Computed properties of Ac2SiI2 (P-3m1)

Ac2SiI2 was built from Ac2SiBr2 (P-3m1; itself a constructed crystal) by replacing Br by I.

We optimised the atoms and lattice with plane-wave rev-vdW-DF2 in VASP, keeping the symmetry. We then ran the hybrid SCAN0 (VASP) and TASK (VASP) on the result.

Computing times, on virtual CPUs of a shared Intel Xeon server
Method | k-points | One run
rev-vdW-DF2 (VASP) | 6×6×3 | 1.8 min on 1 CPU
TASK (VASP) | 6×6×3 | 2.2 min on 1 CPU
SCAN0 (VASP) | 4×4×2 | 3.1 min on 4 CPUs
One run is the wall time to compute the 5-atom cell from scratch, at fixed geometry with those k-points, plus any analysis of its bands, orbitals and charges, which differs between methods.

Spin-orbit coupling is left out of the properties listed below, though the crystal holds Ac and I. The formation energy's elemental references include the I2 molecule. SCAN0 is a global hybrid on the meta-GGA SCAN. SCAN0 typically makes a semiconductor's gap 0.7 eV too wide. TASK is a meta-GGA for band gaps, whose exchange depends strongly on the kinetic energy density, with LDA correlation.

The crystal is trigonal, P-3m1 (No. 164), with a = 4.624 Å, c = 11.001 Å. Its sites are Si 1a (0, 0, 0); I 2d (2/3, 1/3, 0.3495); Ac 2d (1/3, 2/3, 0.1565). Ac has 3 I at 3.41 and 3 Si at 3.18 Å.

Band gap (eV): rev-vdW-DF2 gives 0.28, SCAN0 gives 1.59, TASK gives 1.06
Formation energy (eV/atom): rev-vdW-DF2 gives −1.344
Volume per atom (Å³): rev-vdW-DF2 gives 40.74
Bulk modulus (GPa): rev-vdW-DF2 gives 22
Harmonic-mean electron mass (m_e): TASK gives 0.442
Shear modulus (GPa): rev-vdW-DF2 gives 12
Highest TO phonon at Γ (cm⁻¹): rev-vdW-DF2 gives 251

The rev-vdW-DF2 gap is so narrow that the bands may be crossed or inverted. The machine-learned potential SevenNet-0+D3(BJ) has no result, as it relaxes the crystal to another structure.

At 0 K, rev-vdW-DF2 finds no imaginary vibration at the zone centre.